Relaxed surfaces of ThBaPd2P2 (P-3m1)

Miller indices refer to the conventional cell with roughly a = 4.3 Å, c = 8.3 Å. A slab's termination, or an adsorbate's site, needn't be the most stable one. Unless it was free, the lattice is the bulk crystal's, which may come from another functional.

A (0001) slab (2 Ba, 4 P, 4 Pd and 2 Th atoms), relaxed in RPBE:
12
Lattice="4.3386 0 0 0 7.5146 0 0 0 24.25" pbc="T T F"
Ba 0 0.069 8.255
Pd 0 5.007 10.14
Pd 2.169 1.255 10.185
P 2.169 6.254 10.277
P 0 2.509 10.441
Th 2.169 3.798 12.059
Th 0 7.474 12.191
P 2.169 1.248 13.809
P 0 5.018 13.973
Pd 0 2.503 14.065
Pd 2.169 6.265 14.11
Ba 2.169 3.688 15.995

A (0001) slab with H added as an adsorbate (4 Ba, 1 H, 8 P, 8 Pd and 4 Th atoms), relaxed in RPBE with the first 14 atoms held:
25
Lattice="4.3386 7.5146 0 -4.3386 7.5146 0 0 0 24.25" pbc="T T F"
Ba 0 0.069 7.005
Ba 0 7.584 7.005
Pd 0 5.007 8.89
Pd -2.169 8.769 8.935
Pd 2.169 8.769 8.935
Pd 0 12.521 8.89
P -2.169 6.254 9.027
P 2.169 6.254 9.027
P 0 2.509 9.191
P 0 10.024 9.191
Th -2.169 3.798 10.809
Th 2.169 3.798 10.809
Th 0 7.474 10.941
Th 0 14.989 10.941
P -2.161 8.764 12.575
P 2.161 8.764 12.575
Pd 0 2.502 12.745
P 0 5.013 12.672
P 0 12.51 12.709
Pd 0 10.014 12.82
Pd -2.176 6.255 12.872
Pd 2.176 6.255 12.872
Ba -2.041 3.658 14.896
Ba 2.041 3.658 14.896
H 0 3.576 16.434

A (0001) slab with S added as an adsorbate (4 Ba, 8 P, 8 Pd, 1 S and 4 Th atoms), relaxed in RPBE with the first 14 atoms held:
25
Lattice="4.3386 7.5146 0 -4.3386 7.5146 0 0 0 24.25" pbc="T T F"
Ba 0 0.069 7.005
Ba 0 7.584 7.005
Pd 0 5.007 8.89
Pd -2.169 8.769 8.935
Pd 2.169 8.769 8.935
Pd 0 12.521 8.89
P -2.169 6.254 9.027
P 2.169 6.254 9.027
P 0 2.509 9.191
P 0 10.024 9.191
Th -2.169 3.798 10.809
Th 2.169 3.798 10.809
Th 0 7.474 10.941
Th 0 14.989 10.941
P -2.166 8.774 12.587
P 2.166 8.774 12.587
P 0 4.988 12.673
P 0 12.514 12.675
Pd 0 2.493 12.786
Pd 0 10.016 12.822
Pd -2.172 6.256 12.875
Pd 2.171 6.256 12.875
Ba -2.235 11.115 15.171
Ba 2.235 11.115 15.171
S 0 3.563 16.985

A (0001) slab (4 Ba, 8 P, 8 Pd and 4 Th atoms), relaxed in RPBE with the first 14 atoms held:
24
Lattice="4.3386 7.5146 0 -4.3386 7.5146 0 0 0 24.25" pbc="T T F"
Ba 0 0.069 7.005
Ba 0 7.584 7.005
Pd 0 5.007 8.89
Pd -2.169 8.769 8.935
Pd 2.169 8.769 8.935
Pd 0 12.521 8.89
P -2.169 6.254 9.027
P 2.169 6.254 9.027
P 0 2.509 9.191
P 0 10.024 9.191
Th -2.169 3.798 10.809
Th 2.169 3.798 10.809
Th 0 7.474 10.941
Th 0 14.989 10.941
P -2.169 8.753 12.563
P 2.169 8.753 12.563
P 0 5.008 12.721
P 0 12.522 12.721
Pd 0 2.496 12.82
Pd 0 10.011 12.823
Pd -2.17 6.251 12.86
Pd 2.17 6.251 12.86
Ba -2.173 11.185 14.744
Ba 2.173 11.185 14.744
